Relaxed structures: P63/mmc Os(0001) on Pnma Ni2Si(001)

8 cells of Os(0001) on 3 of Ni2Si(001), with [1-100] along [100]; the film is strained by +4.0% and +1.7% in the plane and −1.1% along its normal. The learned potential PET-MAD placed the film on the substrate, for up to three pairs of terminations. DFT then relaxed up to 6 Å on each side of the interface, with the rest of the substrate held and the rest of the film rigid, and the same atoms of each slab alone.

The interface (Ni48Os48Si24), relaxed in r2SCAN+rVV10:
120
Lattice="0 4.9128 0 -11.094 0 0 0 0 38.4" pbc="T T F"
Ni -8.32 0.114 6.543
Ni -4.622 0.114 6.543
Ni -0.924 0.114 6.543
Ni -8.321 2.608 7.001
Ni -4.623 2.608 7.001
Ni -0.925 2.608 7.001
Si -10.17 1.34 7.317
Si -6.472 1.34 7.317
Si -2.774 1.34 7.317
Ni -10.169 4.005 7.861
Ni -6.471 4.005 7.861
Ni -2.774 4.005 7.861
Ni -8.321 0.775 8.795
Ni -4.623 0.775 8.795
Ni -0.925 0.775 8.795
Si -8.319 3.423 9.107
Si -4.622 3.423 9.107
Si -0.923 3.423 9.107
Ni -10.169 2.183 9.759
Ni -6.471 2.183 9.759
Ni -2.773 2.183 9.759
Ni -10.171 4.636 10.347
Ni -6.473 4.636 10.347
Ni -2.775 4.636 10.347
Si -8.32 0.968 11.025
Si -4.622 0.968 11.025
Si -0.924 0.968 11.025
Ni -8.321 3.257 11.388
Ni -4.623 3.257 11.388
Ni -0.925 3.257 11.388
Ni -10.169 1.616 12.219
Ni -6.471 1.616 12.219
Ni -2.773 1.616 12.219
Si -10.169 3.886 12.598
Si -6.471 3.886 12.598
Si -2.773 3.886 12.598
Ni -8.32 0.21 13.245
Ni -4.622 0.21 13.245
Ni -0.924 0.21 13.245
Ni -8.32 2.667 13.853
Ni -4.622 2.667 13.853
Ni -0.924 2.667 13.853
Si -10.158 1.429 14.503
Si -6.482 1.429 14.503
Si -2.773 1.418 14.485
Ni -10.133 4.067 14.895
Ni -6.508 4.067 14.895
Ni -2.773 4.07 14.857
Ni -4.631 0.828 15.696
Ni -0.915 0.828 15.696
Ni -8.32 0.852 15.745
Si -4.631 3.486 16.07
Si -0.915 3.486 16.07
Si -8.32 3.486 16.255
Ni -2.773 2.239 16.672
Ni -10.173 2.243 16.754
Ni -6.466 2.243 16.754
Ni -2.772 4.716 17.299
Ni -10.113 4.691 17.365
Ni -6.526 4.691 17.365
Si -4.631 0.967 17.971
Si -0.914 0.967 17.971
Si -8.319 1.144 18.025
Ni -4.561 3.224 18.33
Ni -0.984 3.224 18.33
Ni -8.319 3.418 18.83
Ni -2.772 1.621 19.138
Ni -10.18 1.604 19.219
Ni -6.458 1.604 19.219
Si -10.459 4.147 19.522
Si -6.18 4.147 19.522
Si -2.772 4.076 19.491
Os -4.183 2.924 21.221
Os -1.362 2.924 21.221
Os -8.32 0.579 21.288
Os -11.079 0.617 21.401
Os -5.56 0.616 21.401
Os -2.773 0.623 21.397
Os -9.651 2.916 21.373
Os -6.988 2.916 21.373
Os -4.153 1.365 23.449
Os -1.392 1.365 23.449
Os -8.32 3.838 23.419
Os -5.532 3.789 23.399
Os -2.773 3.772 23.364
Os -0.013 3.789 23.399
Os -9.694 1.321 23.453
Os -6.946 1.321 23.453
Os -5.543 0.515 25.534
Os -2.773 0.497 25.532
Os -0.002 0.515 25.534
Os -9.708 2.985 25.524
Os -6.931 2.985 25.524
Os -4.154 3.002 25.523
Os -1.391 3.002 25.523
Os -8.32 0.521 25.552
Os -9.706 1.343 27.678
Os -6.933 1.343 27.678
Os -4.159 1.343 27.678
Os -1.386 1.343 27.678
Os -8.32 3.8 27.678
Os -5.546 3.8 27.678
Os -2.773 3.8 27.678
Os 0.001 3.8 27.678
Os -11.091 0.521 29.829
Os -8.317 0.521 29.829
Os -5.544 0.521 29.829
Os -2.77 0.521 29.829
Os -9.704 2.978 29.829
Os -6.93 2.978 29.829
Os -4.157 2.978 29.829
Os -1.383 2.978 29.829
Os -9.703 1.356 31.88
Os -6.93 1.356 31.88
Os -4.156 1.356 31.88
Os -1.383 1.356 31.88
Os -11.09 3.813 31.88
Os -8.317 3.813 31.88
Os -5.543 3.813 31.88
Os -2.77 3.813 31.88

The strained slab of P63/mmc Os(0001) alone (Os48), relaxed in r2SCAN+rVV10:
48
Lattice="0 4.9128 0 -11.094 0 0 0 0 24" pbc="T T F"
Os -11.093 0.528 6.763
Os -8.319 0.528 6.763
Os -5.546 0.528 6.763
Os -2.772 0.528 6.763
Os -9.706 2.985 6.763
Os -6.933 2.985 6.763
Os -4.159 2.985 6.763
Os -1.386 2.984 6.763
Os -9.706 1.351 8.79
Os -6.933 1.351 8.79
Os -4.159 1.351 8.79
Os -1.386 1.351 8.79
Os -8.319 3.807 8.79
Os -5.546 3.807 8.79
Os -2.772 3.807 8.79
Os 0.001 3.807 8.79
Os -8.319 0.524 10.914
Os -5.546 0.524 10.914
Os -2.772 0.524 10.914
Os 0.001 0.524 10.914
Os -9.706 2.98 10.914
Os -6.933 2.98 10.914
Os -4.159 2.98 10.914
Os -1.386 2.98 10.914
Os -9.706 1.34 13.064
Os -6.933 1.34 13.064
Os -4.159 1.34 13.064
Os -1.386 1.34 13.064
Os -11.093 3.796 13.064
Os -8.319 3.796 13.064
Os -5.546 3.796 13.064
Os -2.772 3.796 13.064
Os -11.09 0.518 15.215
Os -8.317 0.518 15.215
Os -5.543 0.518 15.215
Os -2.77 0.518 15.215
Os -9.704 2.975 15.215
Os -6.93 2.975 15.215
Os -4.157 2.975 15.215
Os -1.383 2.975 15.215
Os -9.703 1.353 17.266
Os -6.93 1.353 17.266
Os -4.156 1.353 17.266
Os -1.383 1.353 17.266
Os -11.09 3.809 17.266
Os -8.316 3.809 17.266
Os -5.543 3.809 17.266
Os -2.769 3.809 17.266

The interface (Ni48Os48Si24), relaxed in r2SCAN+rVV10:
120
Lattice="0 4.9128 0 -11.094 0 0 0 0 38.4" pbc="T T F"
Ni -10.169 1.605 6.586
Ni -6.471 1.605 6.586
Ni -2.773 1.605 6.586
Si -10.169 3.96 6.795
Si -6.471 3.96 6.795
Si -2.773 3.96 6.795
Ni -8.322 0.251 7.524
Ni -4.624 0.251 7.524
Ni -0.926 0.251 7.524
Ni -8.321 2.745 7.888
Ni -4.623 2.745 7.888
Ni -0.925 2.745 7.888
Si -10.168 1.534 8.754
Si -6.47 1.534 8.754
Si -2.772 1.534 8.754
Ni -10.17 4.099 9.094
Ni -6.472 4.099 9.094
Ni -2.774 4.099 9.094
Ni -8.319 0.856 9.926
Ni -4.621 0.856 9.926
Ni -0.923 0.856 9.926
Si -8.319 3.449 10.257
Si -4.621 3.449 10.257
Si -0.923 3.449 10.257
Ni -10.169 2.253 10.979
Ni -6.471 2.253 10.979
Ni -2.773 2.253 10.979
Ni -10.169 4.702 11.541
Ni -6.471 4.702 11.541
Ni -2.773 4.702 11.541
Si -8.32 1.026 12.188
Si -4.622 1.026 12.188
Si -0.924 1.026 12.188
Ni -8.32 3.296 12.568
Ni -4.622 3.296 12.568
Ni -0.924 3.296 12.568
Ni -10.169 1.616 13.405
Ni -6.471 1.616 13.405
Ni -2.773 1.616 13.405
Si -10.169 3.886 13.785
Si -6.471 3.886 13.785
Si -2.773 3.886 13.785
Ni -8.32 0.214 14.434
Ni -4.622 0.214 14.434
Ni -0.924 0.22 14.443
Ni -8.327 2.655 15.008
Ni -4.614 2.654 15.007
Ni -0.923 2.659 15.016
Si -6.471 1.432 15.704
Si -10.178 1.471 15.742
Si -2.761 1.47 15.741
Ni -6.471 4.067 16.031
Ni -10.171 4.1 16.063
Ni -2.769 4.098 16.061
Ni -8.328 0.829 16.929
Ni -4.612 0.83 16.928
Ni -0.922 0.833 16.979
Si -8.34 3.409 17.189
Si -4.601 3.41 17.187
Si -0.922 3.417 17.179
Ni -6.469 2.194 17.937
Ni -10.125 2.148 18.081
Ni -2.814 2.148 18.075
Ni -6.469 4.689 18.385
Ni -2.77 4.624 18.542
Ni -10.168 4.624 18.555
Si -8.283 0.889 19.283
Si -4.654 0.88 19.283
Si -0.923 0.944 19.322
Ni -0.925 3.171 19.322
Ni -8.191 3.316 19.374
Ni -4.739 3.317 19.372
Os -6.446 4.479 21.187
Os -10.601 2.068 21.274
Os -2.29 2.063 21.282
Os -9.24 4.493 21.305
Os -3.651 4.491 21.3
Os -0.895 4.479 21.336
Os -7.834 1.973 21.377
Os -5.054 1.972 21.378
Os -9.231 1.203 23.396
Os -6.444 1.166 23.404
Os -3.658 1.199 23.397
Os -0.896 1.243 23.37
Os -10.596 3.67 23.382
Os -7.818 3.686 23.381
Os -5.071 3.687 23.381
Os -2.293 3.672 23.381
Os -10.606 2.033 25.498
Os -7.831 2.042 25.494
Os -5.057 2.042 25.494
Os -2.282 2.033 25.497
Os -9.218 4.484 25.495
Os -6.444 4.472 25.503
Os -3.67 4.483 25.496
Os -0.897 4.498 25.487
Os -9.218 1.213 27.645
Os -6.444 1.213 27.645
Os -3.671 1.213 27.645
Os -0.897 1.213 27.645
Os -10.604 3.67 27.645
Os -7.831 3.67 27.645
Os -5.057 3.67 27.645
Os -2.284 3.67 27.645
Os -10.602 2.035 29.796
Os -7.828 2.035 29.796
Os -5.055 2.035 29.796
Os -2.281 2.035 29.796
Os -9.215 4.491 29.796
Os -6.442 4.491 29.796
Os -3.668 4.491 29.796
Os -0.895 4.491 29.796
Os -9.214 1.2 31.847
Os -6.441 1.2 31.847
Os -3.668 1.2 31.847
Os -0.894 1.2 31.847
Os -10.601 3.656 31.847
Os -7.828 3.656 31.847
Os -5.054 3.656 31.847
Os -2.281 3.656 31.847

The interface (Ni48Os48Si24), relaxed in r2SCAN+rVV10:
120
Lattice="0 4.9128 0 -11.094 0 0 0 0 38.4" pbc="T T F"
Ni -10.171 4.707 6.521
Ni -6.473 4.707 6.521
Ni -2.775 4.707 6.521
Si -8.322 0.964 7.005
Si -4.623 0.964 7.005
Si -0.926 0.964 7.005
Ni -8.323 3.278 7.384
Ni -4.625 3.278 7.384
Ni -0.927 3.278 7.384
Ni -10.171 1.688 8.178
Ni -6.473 1.688 8.178
Ni -2.775 1.688 8.178
Si -10.17 3.917 8.604
Si -6.472 3.917 8.604
Si -2.774 3.917 8.604
Ni -8.323 0.258 9.293
Ni -4.625 0.258 9.293
Ni -0.927 0.258 9.293
Ni -8.322 2.707 9.845
Ni -4.624 2.707 9.845
Ni -0.926 2.707 9.845
Si -10.17 1.476 10.483
Si -6.472 1.476 10.483
Si -2.774 1.476 10.483
Ni -10.171 4.104 10.877
Ni -6.473 4.104 10.877
Ni -2.775 4.104 10.877
Ni -8.32 0.84 11.71
Ni -4.622 0.84 11.71
Ni -0.924 0.84 11.71
Si -8.32 3.483 12.09
Si -4.622 3.483 12.09
Si -0.924 3.483 12.09
Ni -10.169 2.246 12.737
Ni -6.471 2.246 12.737
Ni -2.773 2.246 12.737
Ni -10.169 4.702 13.345
Ni -6.471 4.702 13.345
Ni -2.773 4.702 13.345
Si -8.32 1.026 13.991
Si -4.622 1.026 13.991
Si -0.924 1.026 13.991
Ni -8.319 3.304 14.385
Ni -4.624 3.304 14.391
Ni -0.927 3.304 14.384
Ni -10.17 1.631 15.224
Ni -6.473 1.651 15.177
Ni -2.774 1.651 15.178
Si -10.171 3.906 15.576
Si -6.477 3.902 15.603
Si -2.771 3.903 15.599
Ni -4.625 0.225 16.227
Ni -8.319 0.255 16.273
Ni -0.93 0.255 16.273
Ni -8.323 2.713 16.879
Ni -4.626 2.659 16.933
Ni -0.926 2.713 16.875
Si -6.507 1.338 17.38
Si -2.742 1.34 17.381
Si -10.173 1.48 17.514
Ni -10.172 4.201 17.79
Ni -6.446 4.115 17.865
Ni -2.807 4.115 17.857
Ni -4.623 0.713 18.758
Ni -8.406 0.851 18.934
Ni -0.85 0.856 18.934
Si -8.18 3.476 19.129
Si -1.069 3.481 19.118
Si -4.63 3.487 19.266
Ni -6.372 2.182 19.372
Ni -2.882 2.193 19.371
Ni -10.174 2.601 19.489
Os -4.634 1.622 21.296
Os -8.813 4.149 21.333
Os -6.041 4.141 21.253
Os -3.238 4.139 21.259
Os -0.464 4.148 21.332
Os -7.469 1.575 21.397
Os -1.812 1.571 21.4
Os -10.187 1.454 21.451
Os -4.64 3.293 23.335
Os -6.021 0.814 23.402
Os -3.257 0.813 23.405
Os -10.186 3.234 23.423
Os -7.416 3.275 23.381
Os -1.861 3.274 23.382
Os -8.792 0.775 23.503
Os -0.487 0.774 23.505
Os -7.395 1.644 25.533
Os -1.883 1.643 25.534
Os -4.64 1.651 25.509
Os -8.792 4.05 25.537
Os -0.486 4.05 25.538
Os -6.018 4.071 25.507
Os -3.26 4.069 25.507
Os -10.186 1.634 25.556
Os -8.8 0.804 27.677
Os -6.026 0.804 27.677
Os -3.252 0.804 27.677
Os -0.479 0.804 27.677
Os -10.186 3.26 27.677
Os -7.413 3.26 27.677
Os -4.639 3.26 27.677
Os -1.866 3.26 27.677
Os -10.184 1.626 29.828
Os -7.41 1.626 29.828
Os -4.637 1.626 29.828
Os -1.863 1.626 29.828
Os -8.797 4.082 29.828
Os -6.024 4.082 29.828
Os -3.25 4.082 29.828
Os -0.476 4.082 29.828
Os -8.796 0.791 31.879
Os -6.023 0.791 31.879
Os -3.249 0.791 31.879
Os -0.476 0.791 31.879
Os -10.183 3.247 31.879
Os -7.41 3.247 31.879
Os -4.636 3.247 31.879
Os -1.863 3.247 31.879
